Relaxed structures from a DFT study of one Al atom on free-standing graphene with a single C vacancy, at 2% biaxial tension

They can include metastable forms and reference structures, such as a clean host or a free molecule. Learned potentials proposed many of the starting structures, and made any amorphous part.

A slab (C71), relaxed in r2SCAN+rVV10:
71
Lattice="15.0231 0 0 -7.5115 13.0104 0 0 0 14" pbc="T T F"
C 7.503 0.001 7.002
C 10.007 0.005 7.002
C 12.526 0.013 7
C 2.477 1.438 6.999
C 4.988 1.44 7.001
C 7.495 1.444 7.003
C 9.997 1.449 7.002
C 12.491 1.471 7.001
C -0.056 1.587 6.999
C 1.219 2.177 7
C 3.724 2.159 7
C 6.238 2.164 7.002
C 8.747 2.168 7.003
C 11.251 2.176 7.002
C 13.735 2.216 7.001
C 1.232 3.634 7.001
C 3.734 3.613 7.001
C 6.24 3.611 7.003
C 8.746 3.615 7.003
C 11.249 3.627 7.003
C -1.279 3.658 7.002
C 2.488 4.346 7.001
C 4.987 4.333 7.002
C 7.493 4.335 7.003
C 9.999 4.34 7.003
C -0.017 4.358 7.002
C 12.495 4.361 7.003
C -2.518 5.797 7.003
C -0.011 5.8 7.003
C 2.491 5.79 7.002
C 4.991 5.781 7.002
C 7.496 5.779 7.003
C 10.003 5.783 7.003
C -1.262 6.516 7.003
C 1.242 6.516 7.002
C 3.745 6.509 7.002
C 6.244 6.503 7.002
C 8.751 6.501 7.002
C 11.256 6.507 7.003
C -3.757 7.944 7.002
C 6.246 7.945 7.001
C 8.759 7.94 7.001
C -1.256 7.956 7.003
C 1.245 7.959 7.002
C 3.748 7.956 7.001
C -2.507 8.672 7.002
C -0.005 8.679 7.003
C 2.497 8.681 7.002
C 5.001 8.676 7.001
C 7.503 8.668 7
C 10.017 8.653 7.001
C -4.991 10.086 6.999
C -2.501 10.114 7.001
C -0.003 10.122 7.002
C 2.497 10.123 7.002
C 5 10.123 7
C 7.513 10.094 6.999
C -3.753 10.829 7
C -1.255 10.84 7.002
C 1.248 10.845 7.002
C 3.754 10.849 7.001
C 8.78 10.799 6.998
C 6.268 10.853 7
C -6.172 12.18 6.997
C -3.755 12.272 6.999
C -1.258 12.285 7.002
C 1.245 12.29 7.002
C 3.749 12.291 7.001
C 6.192 12.256 7
C -5.024 12.989 6.998
C -2.512 13.004 7.001

A slab (C71), relaxed in r2SCAN+rVV10:
71
Lattice="15.0231 0 0 -7.5115 13.0104 0 0 0 14" pbc="T T F"
C 2.542 0.002 6.999
C 5.02 0.003 7.002
C 7.498 0.004 7.004
C 9.976 0.003 7.002
C 12.453 0.001 6.999
C 5.008 1.449 7.002
C 9.988 1.449 7.002
C -0.014 1.514 6.999
C 2.519 1.451 7
C 7.498 1.45 7.003
C 12.476 1.451 7
C 1.239 2.15 7
C 3.749 2.173 7.001
C 6.25 2.176 7.003
C 8.746 2.175 7.003
C 11.246 2.173 7.002
C 13.756 2.15 7
C -1.265 3.612 7.001
C 1.238 3.612 7.001
C 3.747 3.623 7.001
C 6.248 3.623 7.002
C 8.747 3.623 7.003
C 11.248 3.623 7.002
C -0.014 4.329 7.002
C 2.492 4.336 7.001
C 4.995 4.345 7.001
C 7.497 4.348 7.002
C 10 4.346 7.002
C 12.504 4.336 7.002
C -2.516 5.781 7.002
C -0.014 5.78 7.002
C 2.489 5.781 7.001
C 4.994 5.792 7
C 7.498 5.795 7
C 10.001 5.792 7.001
C -1.263 6.501 7.003
C 1.235 6.501 7.002
C 3.74 6.507 7
C 6.246 6.52 6.999
C 8.749 6.52 7
C 11.256 6.507 7.002
C -1.262 7.946 7.003
C 1.235 7.946 7.002
C -3.764 7.952 7.001
C 3.736 7.952 7
C 6.243 7.964 6.998
C 8.752 7.964 6.999
C -2.511 8.671 7.002
C -0.014 8.669 7.003
C 2.483 8.671 7.001
C 4.985 8.677 6.998
C 7.498 8.7 6.997
C 10.01 8.678 6.999
C -5.001 10.12 6.999
C -2.504 10.114 7.002
C -0.014 10.114 7.003
C 2.477 10.114 7.001
C 4.973 10.12 6.998
C 7.498 10.14 6.996
C -3.75 10.841 7
C -1.258 10.839 7.003
C 1.231 10.839 7.003
C 3.722 10.84 6.999
C -6.257 10.861 6.997
C 6.229 10.861 6.996
C -6.13 12.26 6.997
C -3.725 12.284 7
C -1.253 12.287 7.003
C 1.226 12.287 7.003
C 3.698 12.283 7
C 6.102 12.26 6.997

A slab (AlC71, net moment 1 μB), relaxed in r2SCAN+rVV10:
72
Lattice="15.0231 0 0 -7.5115 13.0104 0 0 0 14" pbc="T T F"
C 7.51 0.001 6.387
C 7.51 1.446 6.404
C 6.26 2.17 6.424
C 8.76 2.17 6.421
C 6.26 3.615 6.424
C 8.76 3.615 6.421
C 5.008 4.338 6.423
C 7.51 4.337 6.418
C 10.012 4.338 6.42
C -2.52 4.367 6.431
C 2.518 4.367 6.434
C -2.51 5.798 6.383
C -0.001 5.803 6.385
C 2.508 5.798 6.384
C 5.006 5.783 6.404
C 7.51 5.781 6.423
C 10.014 5.783 6.403
C -1.254 6.516 6.368
C 1.252 6.516 6.367
C 3.755 6.505 6.385
C 6.258 6.503 6.423
C 8.762 6.503 6.423
C 11.265 6.505 6.385
C -3.746 7.939 6.387
C 3.744 7.939 6.384
C -1.25 7.953 6.355
C 1.247 7.953 6.354
C -4.991 8.646 6.438
C 4.988 8.645 6.435
C -2.497 8.667 6.372
C -0.002 8.674 6.351
C 2.494 8.668 6.368
C -2.487 10.109 6.391
C -0.001 10.116 6.356
C 2.485 10.109 6.386
C -1.244 10.838 6.372
C 1.241 10.838 6.369
C -1.237 12.284 6.389
C 1.235 12.284 6.385
C -2.472 13.009 6.439
C 2.469 13.009 6.433
C 5.017 1.445 6.464
C 10.003 1.445 6.459
C 3.755 2.169 6.536
C 11.265 2.169 6.53
C 3.759 3.624 6.462
C 11.262 3.624 6.458
C -1.273 3.673 6.503
C 1.271 3.673 6.506
C -0.001 4.373 6.461
C 6.252 7.942 6.462
C 8.769 7.942 6.463
C 7.51 8.673 6.536
C -4.968 10.073 6.511
C 4.966 10.073 6.506
C -3.726 10.825 6.468
C 3.723 10.824 6.462
C -3.696 12.276 6.511
C 3.694 12.276 6.505
C 2.523 1.458 6.708
C 12.497 1.458 6.705
C -1.269 2.263 6.735
C 1.267 2.263 6.737
C 7.51 10.096 6.708
C -6.188 10.781 6.738
C 6.184 10.781 6.737
C -4.919 12.978 6.738
C 4.916 12.977 6.735
C -0.001 1.701 6.994
C -6.041 12.161 6.992
C 6.037 12.16 6.994
Al 15.021 0.001 7.649

A slab (AlC71), relaxed in r2SCAN+rVV10:
72
Lattice="15.0231 0 0 -7.5115 13.0104 0 0 0 14" pbc="T T F"
C 5.039 0 6.429
C 7.509 0.002 6.385
C 9.981 0 6.427
C 7.51 1.447 6.403
C 6.26 2.171 6.42
C 8.76 2.17 6.42
C 6.26 3.615 6.421
C 8.76 3.616 6.422
C 5.008 4.338 6.418
C 7.508 4.338 6.417
C 10.012 4.339 6.421
C -2.521 4.366 6.428
C 2.518 4.367 6.426
C -2.511 5.798 6.384
C -0.002 5.803 6.383
C 2.507 5.798 6.379
C 5.006 5.783 6.399
C 7.51 5.781 6.421
C 10.013 5.783 6.404
C -1.255 6.516 6.368
C 1.251 6.515 6.365
C 3.754 6.506 6.379
C 6.259 6.504 6.418
C 8.761 6.503 6.42
C 11.264 6.506 6.386
C -3.747 7.94 6.385
C 3.744 7.94 6.379
C -1.251 7.953 6.356
C 1.247 7.953 6.353
C -4.992 8.646 6.43
C 4.989 8.645 6.426
C -2.499 8.668 6.37
C -0.003 8.675 6.352
C 2.494 8.669 6.365
C -2.489 10.11 6.386
C -0.002 10.117 6.355
C 2.485 10.11 6.382
C -1.244 10.84 6.369
C 1.24 10.839 6.367
C -1.238 12.285 6.383
C 1.235 12.285 6.382
C 5.017 1.446 6.455
C 10.003 1.445 6.455
C 3.754 2.17 6.523
C 11.265 2.17 6.525
C 3.759 3.625 6.453
C 11.261 3.624 6.455
C -1.274 3.671 6.496
C 1.27 3.671 6.494
C -0.002 4.372 6.454
C 6.252 7.942 6.453
C 8.768 7.942 6.455
C 7.509 8.674 6.523
C -4.972 10.074 6.495
C 4.967 10.074 6.494
C -3.729 10.826 6.455
C 3.724 10.826 6.453
C -3.699 12.278 6.494
C 3.695 12.277 6.495
C 2.522 1.457 6.687
C 12.498 1.458 6.692
C -1.269 2.261 6.723
C 1.266 2.26 6.718
C 7.51 10.097 6.686
C -6.193 10.783 6.714
C 6.187 10.783 6.718
C -4.923 12.982 6.714
C 4.919 12.978 6.722
C -0.001 1.695 6.979
C -6.047 12.164 6.972
C 6.043 12.163 6.979
Al -0.001 0 7.648

A slab (C71), relaxed in r2SCAN+rVV10:
71
Lattice="15.0231 0 0 -7.5115 13.0104 0 0 0 14" pbc="T T F"
C 2.485 0.012 6.997
C 5.003 0.004 6.999
C 7.508 -0.001 7.001
C 5.014 1.448 7.001
C 7.516 1.443 7.002
C 10.022 1.438 7.001
C 12.534 1.437 6.998
C 2.52 1.47 6.998
C 0.044 1.585 6.996
C -1.231 2.176 6.997
C 1.275 2.215 6.998
C 3.759 2.175 7.001
C 6.264 2.167 7.003
C 8.772 2.163 7.002
C 11.286 2.157 7
C -1.244 3.633 6.998
C 3.762 3.626 7.003
C 6.265 3.613 7.004
C 8.771 3.609 7.003
C 11.277 3.611 7
C 1.267 3.656 6.999
C -2.5 4.344 6.999
C 5.012 4.338 7.004
C 7.517 4.333 7.004
C 10.024 4.331 7.002
C 0.005 4.357 6.999
C 2.516 4.359 7.002
C -2.504 5.788 6.999
C -0.002 5.798 6.999
C 2.506 5.795 7.002
C 5.008 5.782 7.004
C 7.514 5.777 7.003
C 10.02 5.779 7.001
C -3.757 6.508 6.999
C -1.255 6.515 6.998
C 1.249 6.515 7
C 3.755 6.505 7.003
C 6.26 6.5 7.004
C 8.766 6.502 7.002
C 3.745 7.942 7.002
C 6.252 7.939 7.002
C 8.765 7.943 7
C -3.76 7.954 6.998
C -1.258 7.958 6.998
C 1.244 7.955 7
C -2.51 8.679 6.997
C -0.008 8.678 6.999
C 2.494 8.67 7.001
C 4.994 8.651 7.002
C 7.507 8.666 7
C 10.01 8.675 6.998
C -5.013 10.122 6.997
C -2.51 10.122 6.997
C -0.009 10.12 6.999
C 2.489 10.112 7
C 4.978 10.084 7
C 7.498 10.093 6.998
C -3.766 10.848 6.997
C -1.261 10.844 6.998
C 1.242 10.839 7
C 3.74 10.827 7
C 6.231 10.798 6.998
C 8.743 10.852 6.997
C 6.16 12.179 6.996
C -6.205 12.255 6.996
C -3.761 12.29 6.998
C -1.258 12.289 7
C 1.246 12.284 7
C 3.743 12.271 6.999
C 2.499 13.003 7.001
C 5.012 12.987 6.998
